Relaxed structures: Cmcm La3TaO7(110) on R-3m KTbS2(0001)

1 cell of La3TaO7(110) on 4 of KTbS2(0001), with [1-10] along [1-100]; the film is strained by +4.2% and +3.9% in the plane and −3.2% along its normal. The learned potential PET-MAD placed the film on the substrate, for up to three pairs of terminations. DFT then relaxed up to 6 Å on each side of the interface, with the rest of the substrate held and the rest of the film rigid, and the same atoms of each slab alone.

The interface (12 K, 18 La, 42 O, 24 S, 6 Ta and 12 Tb atoms), relaxed in r2SCAN+rVV10:
114
Lattice="-6.0574 -3.4972 0 4.0382 -6.9944 0 0 0 53.76" pbc="T T F"
K -0.027 -7.011 7.269
K -2.046 -3.514 7.269
S -2.013 -8.155 9.142
S 2.008 -8.165 9.104
S -4.032 -4.658 9.142
S -0.011 -4.668 9.104
Tb -2.042 -5.841 10.625
Tb 2.035 -5.822 10.575
Tb -4.061 -2.344 10.625
Tb 0.015 -2.325 10.575
S 0.015 -6.984 12.084
S 4.021 -7.003 12.086
S -2.004 -3.486 12.084
S 2.002 -3.506 12.086
K -2.019 -8.16 14.215
K -4.038 -4.663 14.215
K 0 -4.663 14.215
K -2.019 -1.166 14.215
S -2.019 -5.829 16.363
S 2.019 -5.829 16.363
S -4.038 -2.331 16.363
S 0 -2.332 16.363
Tb 0 -6.995 17.853
Tb -2.019 -3.497 17.853
Tb 2.019 -3.497 17.853
Tb 0 0 17.853
S -2.019 -8.16 19.342
S -4.038 -4.663 19.342
S 0 -4.663 19.342
S -2.019 -1.166 19.342
K -2.019 -5.829 21.491
K 2.019 -5.829 21.491
K -4.038 -2.331 21.491
K 0 -2.332 21.491
S -4.03 -6.994 23.64
S -0.004 -7.004 23.637
S -2.029 -3.491 23.622
S -2.02 -10.485 23.652
Tb 2.016 -8.159 25.127
Tb -4.046 -4.662 25.129
Tb -0.01 -4.665 25.097
Tb -2.005 -8.157 25.165
S -2.044 -5.788 26.615
S 2.01 -5.787 26.577
S -3.986 -2.362 26.609
S -0.027 -2.382 26.654
K 0.098 -6.953 28.677
K 3.943 -7.001 28.83
La -2.045 -3.511 28.941
La 2.019 -3.581 28.959
O -2.139 -7.973 29.391
O -3.808 -4.791 29.516
O -0.122 -4.537 29.737
O -2.2 -1.449 29.863
O 1.888 -3.806 31.441
La -1.564 -7.924 31.608
O 3.596 -6.899 31.678
O -0.598 -2.661 31.716
La -4.336 -4.761 31.839
Ta 0.061 -4.646 31.781
Ta -1.891 -1.214 31.807
O 0.797 -6.484 31.853
O -1.757 -5.375 32.009
O -3.601 -2.327 32.137
O 0.211 -4.388 33.699
O -1.774 -1.175 33.778
O -1.887 -8.033 33.876
O -4.071 -4.72 34.102
La 2.148 -5.762 34.341
La -1.882 -5.762 34.762
La -3.9 -2.266 34.763
La 0.148 -2.259 35.181
O 0.299 -6.834 35.382
O -1.884 -3.436 35.648
O 3.913 -6.833 35.849
O 2.098 -3.701 35.845
O -0.139 -9.194 37.425
O -1.96 -6.051 37.42
O -4.598 -5 37.464
La 0.648 -6.638 37.655
Ta -3.771 -6.857 37.783
Ta -5.789 -3.358 37.785
La -2.138 -3.583 37.91
O -2.94 -8.705 38.101
O 0.476 -4.162 38.138
O -1.344 -1.017 38.139
O -3.583 -6.503 39.718
O -5.397 -3.375 39.72
O 0.393 -6.777 39.917
O -1.791 -3.376 40.185
La -1.637 -7.947 40.388
La 0.39 -4.45 40.808
La -1.627 -0.954 40.809
La -3.636 -4.444 41.227
O 2.572 -5.522 41.428
O 0.177 -9.029 41.845
O -1.544 -5.695 41.766
O 0.289 -2.098 41.76
O -2.329 -3.62 43.555
O 1.9 -7.769 43.704
O -3.46 -6.247 43.671
La 2.886 -5.236 43.699
O 0.385 -4.889 43.66
Ta -1.66 -5.598 43.761
Ta -3.57 -2.114 43.755
O -0.937 -7.466 43.897
O -5.183 -3.259 44.057
La 0.084 -2.434 44.082
O -1.354 -5.412 45.625
O 0.462 -8.89 45.771
La 0.577 -6.586 45.795
O 2.712 -5.825 46.005
O 0.409 -1.802 46.187
La -5.369 -3.284 46.507

The strained slab of Cmcm La3TaO7(110) alone (18 La, 42 O and 6 Ta atoms), relaxed in r2SCAN+rVV10:
66
Lattice="-6.0574 -3.4972 0 4.0382 -6.9944 0 0 0 30.72" pbc="T T F"
La 1.996 -3.711 6.64
O -2.159 -7.973 6.931
O -3.852 -4.956 7.108
La -2.154 -3.461 7.313
O -0.109 -4.539 7.37
O 1.867 -8.213 7.508
La -1.474 -7.962 9.061
O 1.897 -3.846 9.056
O -0.631 -2.627 9.243
Ta 2.138 -8.043 9.388
La -4.476 -4.818 9.411
Ta 0.071 -4.642 9.39
O 3.613 -6.819 9.489
O -1.783 -5.255 9.455
O -3.518 -2.454 9.462
O 0.775 -6.481 9.586
O 0.176 -4.35 11.299
O -1.859 -7.991 11.386
O -1.863 -1.22 11.376
O -4.08 -4.723 11.664
La 2.144 -5.756 11.915
La -1.886 -5.756 12.335
La -3.904 -2.26 12.336
La 0.145 -2.253 12.754
O 0.296 -6.828 12.954
O -1.888 -3.429 13.22
O 3.909 -6.827 13.422
O 2.094 -3.695 13.418
O -0.143 -9.188 14.998
O -1.964 -6.044 14.993
O -4.602 -4.993 15.037
La 0.644 -6.631 15.228
Ta -3.775 -6.85 15.356
Ta -5.793 -3.352 15.358
La -2.142 -3.576 15.483
O -2.944 -8.699 15.674
O 0.472 -4.156 15.711
O -1.348 -1.011 15.712
O -3.587 -6.497 17.291
O -5.401 -3.368 17.293
O 0.389 -6.771 17.49
O -1.794 -3.369 17.758
La -1.641 -7.941 17.961
La 0.386 -4.444 18.381
La -1.631 -0.948 18.382
La -3.64 -4.438 18.8
O 2.568 -5.516 19.001
O -1.548 -5.689 19.339
O 0.285 -2.091 19.333
O 0.173 -9.022 19.418
O -2.332 -3.614 21.128
O -3.463 -6.241 21.244
O 0.381 -4.883 21.233
O 1.896 -7.762 21.277
Ta -1.664 -5.592 21.334
La 2.882 -5.23 21.272
Ta -3.574 -2.107 21.328
O -0.941 -7.46 21.47
O -5.187 -3.253 21.63
La 0.08 -2.428 21.655
O -1.358 -5.406 23.198
O 0.458 -8.884 23.344
La 0.573 -6.58 23.368
O 2.708 -5.819 23.578
O 0.406 -1.795 23.76
La -5.372 -3.277 24.08

The interface (12 K, 18 La, 42 O, 24 S, 6 Ta and 12 Tb atoms), relaxed in r2SCAN+rVV10:
114
Lattice="-6.0574 -3.4972 0 4.0382 -6.9944 0 0 0 53.76" pbc="T T F"
K -0.027 -7.011 6.678
K -2.046 -3.514 6.678
S 2.008 -8.165 8.513
S -0.011 -4.668 8.513
S -2.013 -8.155 8.551
S -4.032 -4.658 8.551
Tb -2.042 -5.841 10.034
Tb 2.035 -5.822 9.984
Tb -4.061 -2.344 10.034
Tb 0.015 -2.325 9.984
S 0.015 -6.984 11.493
S 4.021 -7.003 11.495
S -2.004 -3.486 11.493
S 2.002 -3.506 11.495
K -2.019 -8.16 13.624
K -4.038 -4.663 13.624
K 0 -4.663 13.624
K -2.019 -1.166 13.624
S -2.019 -5.829 15.772
S 2.019 -5.829 15.772
S -4.038 -2.331 15.772
S 0 -2.332 15.772
Tb 0 -6.995 17.262
Tb -2.019 -3.497 17.262
Tb 2.019 -3.497 17.262
Tb 0 0 17.262
S -2.019 -8.16 18.751
S -4.038 -4.663 18.751
S 0 -4.663 18.751
S -2.019 -1.166 18.751
K -2.019 -5.829 20.9
K 2.019 -5.829 20.9
K -4.038 -2.331 20.9
K 0 -2.332 20.9
S -0.022 -6.992 23.034
S -6.046 -3.501 23.041
S -2.016 -3.508 23.041
S 2.014 -3.491 23.059
Tb -2.024 -8.159 24.549
Tb 2.008 -8.161 24.501
Tb -4.026 -4.658 24.547
Tb -0.004 -4.668 24.54
S -0.018 -9.315 26.044
S 2.003 -5.871 25.96
S 0.001 -2.271 26.022
S -1.994 -5.851 26.064
K -1.948 -3.455 28.036
K 1.808 -3.377 28.302
La -2.093 -10.338 28.464
La 0.391 -6.831 28.576
O 2.426 -5.595 28.95
O -0.951 -8.508 29.289
O -1.939 -1.328 29.354
O -0.485 -4.901 29.509
O 0.024 -0.411 30.955
O 1.644 -3.511 31.103
O 1.201 -6.413 31.17
La -2.188 -8.3 31.27
La -3.457 -4.439 31.261
Ta -1.85 -1.232 31.334
Ta 0.16 -4.764 31.36
O -1.083 -3.055 31.592
O -1.617 -5.842 31.803
O -3.585 -2.109 31.774
O 2.417 -7.836 33.236
O 0.379 -4.752 33.315
O -3.798 -4.62 33.368
O -1.973 -8.296 33.574
La 0.219 -2.332 33.884
La -1.791 -5.831 34.305
La -3.811 -2.333 34.305
La 2.258 -5.824 34.724
O -1.629 -3.405 34.924
O 0.226 -7 35.19
O -4.073 -6.901 35.391
O -5.888 -3.769 35.388
O -2.488 -8.565 37.006
O -2.068 -5.765 36.967
O -3.888 -2.621 36.963
La -1.281 -3.208 37.198
Ta -3.679 -6.923 37.328
Ta -5.699 -3.427 37.326
La -0.028 -7.148 37.453
O -4.869 -5.275 37.643
O 2.585 -7.727 37.681
O 0.766 -4.582 37.682
O -1.473 -10.068 39.26
O -3.288 -6.94 39.262
O -1.536 -3.348 39.459
O 0.319 -6.941 39.728
La -3.565 -4.517 39.93
La 0.482 -4.519 40.351
La -1.538 -1.02 40.351
La -1.526 -8.009 40.77
O 0.644 -2.092 40.97
O -3.552 -2.375 41.343
O 2.443 -5.667 41.367
O -1.847 -5.588 41.372
O -1.562 -1.229 42.833
O 0.175 -4.471 42.904
O -0.229 -7.197 42.969
Ta -1.411 -5.655 43.273
Ta -3.518 -2.181 43.318
La 0.788 -1.939 43.289
O -1.288 -9.806 43.49
La 2.111 -5.981 43.486
O -2.717 -3.962 43.636
O -3.013 -6.801 43.696
O 1.058 -8.601 45.054
O -1.12 -5.513 45.197
O 0.736 -2.7 45.53
La -1.589 -3.274 45.884
La -3.147 -6.414 46.17
O -2.901 -4.572 47.091

The strained slab of Cmcm La3TaO7(110) alone (18 La, 42 O and 6 Ta atoms), relaxed in r2SCAN+rVV10:
66
Lattice="-6.0574 -3.4972 0 4.0382 -6.9944 0 0 0 33.6" pbc="T T F"
O 1.957 -6.439 6.99
La 3.679 -7.143 7.937
La 0.172 -6.913 8.244
O -1.489 -8.611 8.548
O -2.14 -1.421 8.911
O -0.598 -4.888 9.084
O -0.083 -0.43 10.395
O 1.37 -6.258 10.482
La -3.37 -4.512 10.65
O 1.656 -3.438 10.625
La -2.203 -8.34 10.805
Ta 0.199 -4.692 10.812
Ta -1.884 -1.264 10.846
O -1.108 -3.039 11.149
O 0.354 -9.034 11.187
O -1.582 -5.909 11.305
O 2.321 -7.832 12.741
O 0.388 -4.76 12.78
O -3.8 -4.608 12.778
O -1.975 -8.315 13.075
La 0.211 -2.329 13.361
La -1.798 -5.828 13.782
La -3.819 -2.329 13.781
La 2.25 -5.82 14.2
O -1.637 -3.401 14.401
O 0.218 -6.997 14.667
O -4.081 -6.897 14.868
O -5.896 -3.765 14.864
O -2.075 -5.761 16.444
O -3.896 -2.617 16.44
O -2.496 -8.561 16.483
La -1.288 -3.204 16.675
Ta -3.687 -6.92 16.804
Ta -5.707 -3.423 16.802
La -0.036 -7.144 16.93
O -4.877 -5.272 17.12
O 2.578 -7.723 17.157
O 0.758 -4.579 17.158
O -1.481 -10.065 18.737
O -3.295 -6.936 18.739
O -1.543 -3.344 18.936
O 0.311 -6.937 19.205
La -3.573 -4.514 19.407
La 0.475 -4.516 19.828
La -1.546 -1.017 19.828
La -1.534 -8.005 20.246
O 0.636 -2.089 20.447
O 2.435 -5.664 20.844
O -1.854 -5.585 20.848
O -3.56 -2.372 20.819
O -1.569 -1.225 22.309
O -0.237 -7.194 22.446
O 0.168 -4.468 22.381
Ta -1.418 -5.652 22.749
Ta -3.526 -2.178 22.794
La 0.78 -1.935 22.765
O -1.296 -9.802 22.967
La 2.103 -5.977 22.963
O -2.725 -3.959 23.113
O -3.021 -6.798 23.173
O 1.05 -8.598 24.531
O -1.127 -5.509 24.673
O 0.728 -2.697 25.006
La -1.597 -3.27 25.361
La -3.154 -6.41 25.647
O -2.909 -4.568 26.568

The interface (12 K, 18 La, 42 O, 24 S, 6 Ta and 12 Tb atoms), relaxed in r2SCAN+rVV10:
114
Lattice="-6.0574 -3.4972 0 4.0382 -6.9944 0 0 0 56" pbc="T T F"
K -0.027 -7.011 7.494
K -2.046 -3.514 7.494
S 2.008 -8.165 9.329
S -0.011 -4.668 9.329
S -2.013 -8.155 9.367
S -4.032 -4.658 9.367
Tb -2.042 -5.841 10.85
Tb 2.035 -5.822 10.8
Tb -4.061 -2.344 10.85
Tb 0.015 -2.325 10.8
S 0.015 -6.984 12.309
S 4.021 -7.003 12.311
S -2.004 -3.486 12.309
S 2.002 -3.506 12.311
K -2.019 -8.16 14.439
K -4.038 -4.663 14.439
K 0 -4.663 14.439
K -2.019 -1.166 14.439
S -2.019 -5.829 16.588
S 2.019 -5.829 16.588
S -4.038 -2.331 16.588
S 0 -2.332 16.588
Tb 0 -6.995 18.078
Tb -2.019 -3.497 18.078
Tb 2.019 -3.497 18.078
Tb 0 0 18.078
S -2.019 -8.16 19.567
S -4.038 -4.663 19.567
S 0 -4.663 19.567
S -2.019 -1.166 19.567
K -2.019 -5.829 21.716
K 2.019 -5.829 21.716
K -4.038 -2.331 21.716
K 0 -2.332 21.716
S -2.037 -3.466 23.836
S -2.02 -10.48 23.896
S -3.999 -6.977 23.853
S -0.008 -7.029 23.851
Tb 0.009 -4.66 25.239
Tb -2.022 -8.159 25.409
Tb 2.004 -8.156 25.38
Tb -4.021 -4.649 25.361
S -1.949 -5.765 26.789
S 1.971 -5.827 26.825
S -0.003 -2.317 26.82
S -4.04 -2.373 26.988
O -4.042 -6.983 29.127
La 0.061 -4.518 29.064
K -1.871 -7.892 29.247
K 2.078 -7.942 29.287
La -4.188 -4.97 29.443
O -2.006 -5.021 30.019
O -0.241 -2.478 30.377
O 0.966 -5.98 30.645
O -2.566 -8.137 31.994
O 3.082 -7.342 32.05
O -4.392 -4.797 31.953
La -1.633 -5.527 32.216
Ta 1.961 -5.803 32.33
Ta -0.12 -2.225 32.324
La -0.308 -9.324 32.466
O 0.702 -4.024 32.637
O -1.944 -3.018 32.705
O 0.207 -6.997 32.941
O 2.177 -5.765 34.28
O 0.037 -1.869 34.262
O -2.108 -5.643 34.454
O -0.263 -9.353 34.618
La 1.926 -3.368 34.93
La -0.084 -6.867 35.351
La -2.104 -3.368 35.35
La -2.092 -10.357 35.769
O 0.078 -4.44 35.969
O 1.933 -8.036 36.236
O -2.366 -7.936 36.437
O -4.181 -4.804 36.433
O -0.361 -6.8 38.013
O -2.181 -3.657 38.008
O -0.782 -9.6 38.052
La 0.426 -4.244 38.243
Ta -1.972 -7.959 38.373
Ta -3.993 -4.463 38.371
La 1.679 -8.183 38.498
O -3.162 -6.311 38.689
O 2.473 -5.618 38.727
O 0.254 -1.768 38.726
O -1.581 -7.975 40.308
O -3.805 -4.109 40.306
O 0.171 -4.383 40.505
O 2.026 -7.976 40.773
La -1.859 -5.553 40.976
La 2.189 -5.555 41.397
La 0.169 -2.056 41.396
La 0.18 -9.044 41.815
O -3.707 -6.625 42.016
O -1.918 -10.192 42.334
O -0.17 -6.627 42.425
O -1.841 -3.423 42.397
O 1.361 -8.258 43.922
O 0.154 -2.391 43.881
O 1.793 -5.457 44.02
La -3.61 -6.525 44.221
Ta 0.27 -6.709 44.33
Ta -1.777 -3.331 44.354
O -3.615 -3.948 44.493
La 3.917 -7.019 44.568
O -1.134 -5.104 44.632
O -1.447 -7.824 44.739
O -1.437 -2.416 46.034
O 0.624 -6.903 46.264
O -2.357 -9.878 46.882
La -1.359 -7.903 47.209
La 2.147 -7.975 47.654
O 0.196 -8.415 48.535

The strained slab of Cmcm La3TaO7(110) alone (18 La, 42 O and 6 Ta atoms), relaxed in r2SCAN+rVV10:
66
Lattice="-6.0574 -3.4972 0 4.0382 -6.9944 0 0 0 33.6" pbc="T T F"
O 1.381 -3.053 6.592
La 0.021 -4.537 7.535
La -4.366 -4.967 7.961
O -2.143 -5.079 8.271
O -0.151 -2.661 8.888
O 1.084 -5.691 9.11
O -4.366 -4.861 10.414
O 3.205 -7.266 10.55
La -1.676 -5.537 10.606
O -2.596 -8.014 10.656
Ta 2.003 -5.794 10.824
Ta -0.132 -2.248 10.845
La -0.35 -9.272 10.866
O -1.962 -2.978 11.122
O 0.668 -3.999 11.215
O 0.232 -6.97 11.293
O 2.127 -5.787 12.783
O -2.079 -5.606 12.842
O 0.007 -1.868 12.754
O -0.262 -9.322 13.022
La -4.116 -6.844 13.358
La -0.068 -6.846 13.779
La -2.089 -3.347 13.778
La -2.077 -10.336 14.197
O 0.093 -4.419 14.398
O 1.948 -8.015 14.664
O -2.351 -7.915 14.865
O -4.165 -4.784 14.861
O -0.345 -6.779 16.441
O -2.166 -3.636 16.437
O -0.766 -9.579 16.48
La 0.442 -4.223 16.672
Ta -1.956 -7.938 16.801
Ta -3.977 -4.442 16.8
La 1.694 -8.162 16.927
O -3.146 -6.29 17.117
O 2.488 -5.597 17.155
O 0.27 -1.747 17.154
O -1.565 -7.954 18.736
O -3.789 -4.088 18.734
O 0.187 -4.362 18.933
O 2.042 -7.955 19.202
La -1.843 -5.532 19.404
La 2.205 -5.534 19.825
La 0.184 -2.035 19.825
La 0.196 -9.023 20.244
O -3.691 -6.604 20.444
O -1.903 -10.171 20.762
O -1.826 -3.401 20.825
O -0.154 -6.606 20.854
O 0.169 -2.37 22.309
O 1.377 -8.237 22.351
O 1.809 -5.436 22.449
La -3.595 -6.504 22.65
Ta 0.286 -6.688 22.758
Ta -1.761 -3.31 22.782
O -3.599 -3.927 22.922
La 3.932 -6.998 22.997
O -1.118 -5.083 23.06
O -1.432 -7.803 23.167
O -1.421 -2.395 24.462
O 0.64 -6.882 24.693
O -2.342 -9.857 25.31
La -1.343 -7.882 25.637
La 2.163 -7.954 26.083
O 0.211 -8.394 26.964
